Relaxed structures: P-3m1 MgO2H2(0001) on Pnma Sr2Ge(100)

6 cells of MgO2H2(0001) on 1 of Sr2Ge(100), with [1-100] along [010]; the film is strained by +2.2% and −4.9% in the plane and +0.9% along its normal. The learned potential PET-MAD placed the film on the substrate, for up to three pairs of terminations. DFT then relaxed up to 6 Å on each side of the interface, with the rest of the substrate held and the rest of the film rigid, and the same atoms of each slab alone.

The interface (12 Ge, 48 H, 24 Mg, 48 O and 24 Sr atoms), relaxed in r2SCAN+rVV10:
156
Lattice="5.1402 0 0 0 9.5694 0 0 0 56" pbc="T T F"
Sr 1.286 7.729 6.94
Sr 1.284 3.782 7.423
Ge 3.856 5.863 8.17
Ge 1.287 0.982 8.644
Sr 3.858 8.996 9.294
Sr 3.861 3.115 10.271
Sr 1.289 6.472 10.633
Sr 1.285 0.746 11.798
Ge 3.855 8.595 12.499
Ge 1.285 3.81 12.556
Sr 3.855 5.537 13.323
Sr 3.855 1.677 14.404
Sr 1.285 7.893 14.706
Sr 1.285 4.032 15.788
Ge 1.285 0.974 16.611
Ge 3.855 5.759 16.554
Sr 3.855 8.817 17.378
Sr 3.855 3.108 18.46
Sr 1.285 6.461 18.761
Sr 1.285 0.753 19.843
Ge 3.855 8.595 20.609
Ge 1.285 3.81 20.667
Sr 3.855 5.537 21.433
Sr 3.855 1.677 22.515
Sr 1.285 7.893 22.816
Sr 1.285 4.032 23.898
Ge 1.285 0.974 24.722
Ge 3.855 5.759 24.665
Sr 3.856 8.803 25.488
Sr 3.845 3.161 26.541
Sr 1.247 6.443 27.026
Sr 1.299 0.63 27.912
Ge 3.891 8.669 28.686
Ge 1.238 3.789 28.908
Sr 3.8 5.8 29.896
Sr 3.839 2.076 30.137
H 1.698 2.554 31.211
H 0.167 3.902 31.162
H 1.738 5.152 31.157
H 4.91 7.59 31.219
H 2.195 8.677 31.159
H 4.791 0.135 31.268
O 4.752 3.857 32
O 2.163 5.444 32.006
O 4.72 7.074 32.034
O 4.699 0.662 32.098
O 2.146 2.305 32.065
O 2.104 8.673 32.13
Mg 2.955 0.648 33.143
Mg 2.989 3.89 33.108
Mg 0.442 5.489 33.131
Mg 2.966 7.1 33.071
Mg 0.44 2.27 33.192
Mg 0.417 8.658 33.238
O 3.806 2.284 34.141
O 3.814 5.492 34.107
O 1.246 0.697 34.246
O 1.251 3.892 34.205
O 1.257 7.048 34.206
O 3.802 8.647 34.231
H 3.841 2.259 35.102
H 3.873 5.554 35.064
H 1.298 0.752 35.204
H 1.246 3.914 35.165
H 1.378 6.99 35.158
H 3.752 8.607 35.189
H 4.64 0.636 35.787
H 2.083 2.336 35.787
H 4.612 3.891 35.788
H 2.121 5.427 35.786
H 4.723 7.115 35.786
H 2.014 8.682 35.791
O 4.691 0.694 36.745
O 2.121 2.289 36.745
O 4.691 3.884 36.745
O 2.121 5.479 36.745
O 4.691 7.073 36.745
O 2.121 8.668 36.745
Mg 2.95 0.693 37.794
Mg 0.38 2.288 37.794
Mg 2.95 3.883 37.794
Mg 0.38 5.478 37.794
Mg 2.95 7.073 37.794
Mg 0.38 8.668 37.794
O 1.207 0.693 38.844
O 3.777 2.288 38.844
O 1.207 3.883 38.844
O 3.777 5.478 38.844
O 1.207 7.073 38.844
O 3.777 8.668 38.844
H 1.253 0.692 39.807
H 3.823 2.287 39.807
H 1.253 3.882 39.807
H 3.823 5.477 39.807
H 1.253 7.072 39.807
H 3.823 8.666 39.807
H 4.65 0.693 40.396
H 2.08 2.288 40.396
H 4.65 3.883 40.396
H 2.08 5.478 40.396
H 4.65 7.073 40.396
H 2.08 8.668 40.396
O 4.691 0.694 41.359
O 2.121 2.289 41.359
O 4.691 3.884 41.359
O 2.121 5.479 41.359
O 4.691 7.073 41.359
O 2.121 8.668 41.359
Mg 2.95 0.693 42.408
Mg 0.38 2.288 42.408
Mg 2.95 3.883 42.408
Mg 0.38 5.478 42.408
Mg 2.95 7.073 42.408
Mg 0.38 8.668 42.408
O 1.207 0.693 43.458
O 3.777 2.288 43.458
O 1.207 3.883 43.458
O 3.777 5.478 43.458
O 1.207 7.073 43.458
O 3.777 8.668 43.458
H 1.253 0.692 44.421
H 3.823 2.287 44.421
H 1.253 3.882 44.421
H 3.823 5.477 44.421
H 1.253 7.072 44.421
H 3.823 8.666 44.421
H 4.626 0.693 45.054
H 2.056 2.288 45.054
H 4.626 3.883 45.054
H 2.056 5.478 45.054
H 4.626 7.072 45.054
H 2.056 8.667 45.054
O 4.681 0.694 46.011
O 2.111 2.288 46.011
O 4.681 3.883 46.011
O 2.111 5.478 46.011
O 4.681 7.073 46.011
O 2.111 8.668 46.011
Mg 2.934 0.694 47.066
Mg 0.364 2.289 47.066
Mg 2.934 3.884 47.066
Mg 0.364 5.479 47.066
Mg 2.934 7.074 47.066
Mg 0.364 8.669 47.066
O 1.183 0.694 48.102
O 3.754 2.289 48.102
O 1.183 3.884 48.102
O 3.754 5.479 48.102
O 1.183 7.073 48.102
O 3.754 8.668 48.102
H 1.263 0.687 49.053
H 3.833 2.282 49.053
H 1.263 3.877 49.053
H 3.833 5.472 49.053
H 1.263 7.067 49.053
H 3.833 8.662 49.053

The strained slab of P-3m1 MgO2H2(0001) alone (48 H, 24 Mg and 48 O atoms), relaxed in r2SCAN+rVV10:
120
Lattice="5.1402 0 0 0 9.5694 0 0 0 32" pbc="T T F"
H 4.732 0.709 7.043
H 2.154 2.305 7.043
H 4.729 3.894 7.042
H 2.163 5.497 7.043
H 4.721 7.092 7.044
H 2.155 8.677 7.044
O 4.81 0.71 7.995
O 2.238 2.305 7.994
O 4.809 3.898 7.994
O 2.24 5.496 7.995
O 4.808 7.091 7.995
O 2.239 8.683 7.996
Mg 3.059 0.71 9.034
Mg 0.489 2.305 9.04
Mg 3.059 3.9 9.036
Mg 0.489 5.495 9.034
Mg 3.059 7.09 9.042
Mg 0.489 8.684 9.039
O 1.317 0.71 10.09
O 3.885 2.305 10.089
O 1.316 3.901 10.089
O 3.887 5.494 10.09
O 1.315 7.089 10.09
O 3.886 8.686 10.091
H 1.371 0.708 11.049
H 3.921 2.301 11.049
H 1.363 3.911 11.048
H 3.942 5.487 11.049
H 1.344 7.082 11.05
H 3.925 8.697 11.05
H 4.745 0.715 11.684
H 2.158 2.311 11.684
H 4.739 3.892 11.684
H 2.176 5.502 11.684
H 4.722 7.097 11.685
H 2.16 8.676 11.684
O 4.777 0.713 12.644
O 2.207 2.307 12.644
O 4.777 3.902 12.644
O 2.207 5.497 12.644
O 4.777 7.092 12.644
O 2.207 8.687 12.644
Mg 3.036 0.712 13.693
Mg 0.466 2.307 13.693
Mg 3.036 3.902 13.693
Mg 0.466 5.497 13.693
Mg 3.036 7.092 13.693
Mg 0.466 8.687 13.693
O 1.294 0.712 14.743
O 3.864 2.307 14.743
O 1.294 3.901 14.743
O 3.864 5.496 14.743
O 1.294 7.091 14.743
O 3.864 8.686 14.743
H 1.34 0.711 15.706
H 3.91 2.305 15.706
H 1.34 3.9 15.706
H 3.91 5.495 15.706
H 1.34 7.09 15.706
H 3.91 8.685 15.706
H 4.737 0.712 16.294
H 2.167 2.307 16.294
H 4.737 3.902 16.294
H 2.167 5.497 16.294
H 4.737 7.092 16.294
H 2.167 8.687 16.294
O 4.777 0.713 17.258
O 2.207 2.307 17.258
O 4.777 3.902 17.258
O 2.207 5.497 17.258
O 4.777 7.092 17.258
O 2.207 8.687 17.258
Mg 3.036 0.712 18.307
Mg 0.466 2.307 18.307
Mg 3.036 3.902 18.307
Mg 0.466 5.497 18.307
Mg 3.036 7.092 18.307
Mg 0.466 8.687 18.307
O 1.294 0.712 19.357
O 3.864 2.307 19.357
O 1.294 3.901 19.357
O 3.864 5.496 19.357
O 1.294 7.091 19.357
O 3.864 8.686 19.357
H 1.34 0.711 20.32
H 3.91 2.305 20.32
H 1.34 3.9 20.32
H 3.91 5.495 20.32
H 1.34 7.09 20.32
H 3.91 8.685 20.32
H 4.712 0.712 20.953
H 2.142 2.306 20.953
H 4.712 3.901 20.953
H 2.142 5.496 20.953
H 4.712 7.091 20.953
H 2.142 8.686 20.953
O 4.767 0.712 21.909
O 2.197 2.307 21.909
O 4.767 3.902 21.909
O 2.197 5.497 21.909
O 4.767 7.092 21.909
O 2.197 8.687 21.909
Mg 3.02 0.713 22.965
Mg 0.45 2.308 22.965
Mg 3.02 3.903 22.965
Mg 0.45 5.497 22.965
Mg 3.02 7.092 22.965
Mg 0.45 8.687 22.965
O 1.27 0.713 24.001
O 3.84 2.307 24.001
O 1.27 3.902 24.001
O 3.84 5.497 24.001
O 1.27 7.092 24.001
O 3.84 8.687 24.001
H 1.349 0.706 24.952
H 3.92 2.301 24.952
H 1.349 3.896 24.952
H 3.92 5.491 24.952
H 1.349 7.086 24.952
H 3.92 8.681 24.952
